Relaxed structures: Fm-3m Au(110) on P63/mmc SrIn2P2(10-10)

6 cells of Au(110) on 1 of SrIn2P2(10-10), with [001] along [1-210]; the film is strained by +2.5% and −0.1% in the plane and −1.4% along its normal. The learned potential PET-MAD placed the film on the substrate, for up to three pairs of terminations. DFT then relaxed up to 6 Å on each side of the interface, with the rest of the substrate held and the rest of the film rigid, and the same atoms of each slab alone.

The interface (48 Au, 28 In, 28 P and 14 Sr atoms), relaxed in r2SCAN+rVV10:
118
Lattice="4.1076 0 0 0 17.8801 0 0 0 50.4" pbc="T T F"
In 4.106 12.035 7.129
In 0.003 14.798 7.111
P 2.053 10.722 7.779
P 2.055 16.114 7.763
Sr 4.106 0.213 9.008
Sr 4.107 8.73 9.008
P 2.052 1.941 10.145
P 2.054 7.002 10.141
In 2.051 12.015 10.201
In 2.054 14.823 10.192
In 4.105 3.091 11.26
In 0 5.859 11.257
P 4.105 10.882 11.33
P 0 15.947 11.328
Sr 2.053 0.072 12.526
Sr 2.051 8.865 12.523
P 0 1.946 13.715
P 0 6.994 13.715
In 0 12.021 13.715
In 0 14.8 13.715
In 2.054 3.081 14.901
In 2.054 5.859 14.901
P 2.054 10.886 14.901
P 2.054 15.934 14.901
Sr 0 0 16.087
Sr 0 8.94 16.087
P 2.054 1.946 17.273
P 2.054 6.994 17.273
In 2.054 12.021 17.273
In 2.054 14.8 17.273
In 0 3.081 18.458
In 0 5.859 18.458
P 0 10.886 18.458
P 0 15.934 18.458
Sr 2.054 0 19.644
Sr 2.054 8.94 19.644
P 0 1.946 20.83
P 0 6.994 20.83
In 0 12.021 20.83
In 0 14.8 20.83
In 2.054 3.081 22.016
In 2.054 5.859 22.016
P 2.054 10.886 22.016
P 2.054 15.934 22.016
Sr 0 0 23.201
Sr 0 8.94 23.201
P 2.054 1.946 24.387
P 2.054 6.994 24.387
In 2.054 12.021 24.387
In 2.054 14.8 24.387
In 0 3.081 25.573
In 0 5.859 25.573
P 0 10.886 25.573
P 0 15.934 25.573
Sr 2.054 9.016 26.891
Sr 2.053 17.806 26.891
P 4.107 1.93 27.919
P 0.001 7.013 27.918
In 0 12.021 27.958
In 4.105 14.803 27.961
In 2.053 3.052 28.976
In 2.055 5.895 28.979
P 2.053 11.022 29.144
P 2.052 15.804 29.147
Sr 4.107 10.091 31.061
Sr 4.106 16.744 31.061
P 2.053 1.519 31.387
P 2.053 7.442 31.389
In 4.107 3.095 31.71
In 4.107 5.865 31.707
Au 2.053 11.984 33.237
Au 2.053 14.864 33.238
Au 2.052 9.108 33.324
Au 2.052 17.738 33.323
Au 2.053 2.857 33.602
Au 2.053 6.109 33.601
Au 4.106 10.548 34.627
Au 4.106 13.424 34.578
Au 4.106 16.301 34.629
Au 4.106 1.348 34.826
Au 4.106 4.483 34.761
Au 4.106 7.62 34.826
Au 2.051 9.065 36.223
Au 2.051 11.977 36.181
Au 2.051 14.876 36.182
Au 2.051 17.788 36.223
Au 2.05 2.98 36.315
Au 2.051 5.994 36.314
Au 4.105 10.504 37.617
Au 4.105 13.428 37.592
Au 4.105 16.352 37.617
Au 4.104 1.46 37.66
Au 4.104 4.489 37.665
Au 4.104 7.517 37.66
Au 2.05 0.019 39.106
Au 2.05 2.999 39.106
Au 2.05 5.979 39.106
Au 2.05 8.959 39.106
Au 2.05 11.939 39.106
Au 2.05 14.919 39.106
Au 4.103 1.509 40.492
Au 4.103 4.489 40.492
Au 4.103 7.469 40.492
Au 4.103 10.449 40.492
Au 4.103 13.429 40.492
Au 4.103 16.409 40.492
Au 2.051 0.016 42.071
Au 2.051 2.996 42.071
Au 2.051 5.976 42.071
Au 2.051 8.956 42.071
Au 2.051 11.936 42.071
Au 2.051 14.916 42.071
Au 4.106 1.506 43.286
Au 4.106 4.486 43.286
Au 4.106 7.466 43.286
Au 4.106 10.446 43.286
Au 4.106 13.426 43.286
Au 4.106 16.406 43.286

The slab of P63/mmc SrIn2P2(10-10) alone (28 In, 28 P and 14 Sr atoms), relaxed in r2SCAN+rVV10:
70
Lattice="4.1076 0 0 0 17.8801 0 0 0 38.4" pbc="T T F"
In 4.106 12.035 6.673
In 0.003 14.798 6.656
P 2.053 10.722 7.324
P 2.055 16.114 7.307
Sr 4.106 0.213 8.552
Sr 4.107 8.73 8.553
P 2.052 1.941 9.689
P 2.054 7.002 9.685
In 2.051 12.015 9.745
In 2.054 14.823 9.736
In 4.105 3.091 10.805
In 0 5.859 10.802
P 4.105 10.882 10.874
P 0 15.947 10.873
Sr 2.053 0.072 12.07
Sr 2.051 8.865 12.067
P 0 1.946 13.26
P 0 6.994 13.26
In 0 12.021 13.26
In 0 14.8 13.26
In 2.054 3.081 14.445
In 2.054 5.859 14.445
P 2.054 10.886 14.445
P 2.054 15.934 14.445
Sr 0 0 15.631
Sr 0 8.94 15.631
P 2.054 1.946 16.817
P 2.054 6.994 16.817
In 2.054 12.021 16.817
In 2.054 14.8 16.817
In 0 3.081 18.003
In 0 5.859 18.003
P 0 10.886 18.003
P 0 15.934 18.003
Sr 2.054 0 19.188
Sr 2.054 8.94 19.188
P 0 1.946 20.374
P 0 6.994 20.374
In 0 12.021 20.374
In 0 14.8 20.374
In 2.054 3.081 21.56
In 2.054 5.859 21.56
P 2.054 10.886 21.56
P 2.054 15.934 21.56
Sr 0 0 22.746
Sr 0 8.94 22.746
P 2.054 1.946 23.931
P 2.054 6.994 23.931
In 2.054 12.021 23.931
In 2.054 14.8 23.931
In 0 3.081 25.117
In 0 5.859 25.117
P 0 10.886 25.117
P 0 15.934 25.117
Sr 2.054 9.028 26.311
Sr 2.054 17.792 26.311
P 0 1.932 27.533
P 0 7.008 27.532
In 0.001 12.018 27.552
In 0 14.802 27.552
In 2.054 3.052 28.659
In 2.054 5.888 28.658
P 2.054 10.898 28.691
P 2.054 15.922 28.691
Sr 0.001 9.192 29.835
Sr 0 17.627 29.835
P 2.054 1.734 31.1
P 2.055 7.205 31.099
In 0 3.098 31.598
In 0.001 5.841 31.6

The strained slab of Fm-3m Au(110) alone (48 Au atoms), relaxed in r2SCAN+rVV10:
48
Lattice="4.1076 0 0 0 17.8801 0 0 0 23.04" pbc="T T F"
Au 2.043 0.028 6.617
Au 2.043 3.006 6.616
Au 2.044 5.988 6.615
Au 2.043 8.97 6.616
Au 2.043 11.944 6.616
Au 2.043 14.925 6.616
Au 4.098 1.517 7.837
Au 4.098 4.497 7.832
Au 4.098 7.477 7.832
Au 4.098 10.457 7.839
Au 4.098 13.436 7.834
Au 4.098 16.416 7.833
Au 2.046 0.025 9.409
Au 2.045 3.007 9.408
Au 2.046 5.984 9.408
Au 2.046 8.963 9.409
Au 2.046 11.947 9.41
Au 2.046 14.926 9.408
Au 4.101 1.515 10.771
Au 4.1 4.495 10.77
Au 4.101 7.473 10.77
Au 4.101 10.454 10.771
Au 4.1 13.435 10.771
Au 4.101 16.415 10.77
Au 2.048 0.023 12.255
Au 2.048 3.003 12.255
Au 2.048 5.983 12.255
Au 2.048 8.963 12.255
Au 2.048 11.943 12.255
Au 2.048 14.923 12.255
Au 4.101 1.512 13.641
Au 4.101 4.493 13.641
Au 4.101 7.473 13.641
Au 4.101 10.453 13.641
Au 4.101 13.433 13.641
Au 4.101 16.413 13.641
Au 2.049 0.02 15.22
Au 2.049 3 15.22
Au 2.049 5.98 15.22
Au 2.049 8.96 15.22
Au 2.049 11.94 15.22
Au 2.049 14.92 15.22
Au 4.104 1.51 16.436
Au 4.104 4.49 16.436
Au 4.104 7.47 16.436
Au 4.104 10.45 16.436
Au 4.104 13.43 16.436
Au 4.104 16.41 16.436
